Relaxed structures from a DFT study of HfCp(NMe2)3 adsorbed on bare rutile TiO2(110)

They can include metastable forms and reference structures, such as a clean host or a free molecule. Learned potentials proposed many of the starting structures, and made any amorphous part.

The free adsorbate (C11H23HfN3), relaxed in r2SCAN+rVV10:
38
C11H23HfN3
Hf -0.299 -0.105 -0.057
C -2.61 -0.263 -1.138
C -2.107 -1.582 -1.118
C -1.979 -1.984 0.234
C -2.398 -0.909 1.05
C -2.784 0.158 0.2
H -2.801 0.327 -2.021
H -1.865 -2.175 -1.987
H -1.607 -2.936 0.582
H -2.411 -0.895 2.129
H -3.141 1.124 0.526
C 1.356 1.633 -1.942
N 0.058 1.466 -1.312
C -0.83 2.537 -1.705
H 2.034 0.824 -1.668
H 1.274 1.641 -3.039
H 1.825 2.584 -1.645
H -0.41 3.519 -1.441
H -1.004 2.547 -2.793
H -1.798 2.452 -1.209
C 2.492 -1.253 0.068
N 1.137 -1.532 -0.388
C 1.097 -2.847 -0.989
H 2.546 -0.282 0.564
H 2.837 -2.017 0.781
H 3.205 -1.25 -0.77
H 1.416 -3.623 -0.276
H 0.096 -3.099 -1.334
H 1.774 -2.915 -1.853
C 0.505 -0.157 2.858
N 0.357 0.699 1.7
C 0.552 2.089 2.043
H -0.225 0.08 3.648
H 0.373 -1.209 2.585
H 1.507 -0.06 3.303
H 0.459 2.715 1.154
H 1.55 2.259 2.476
H -0.181 2.438 2.788
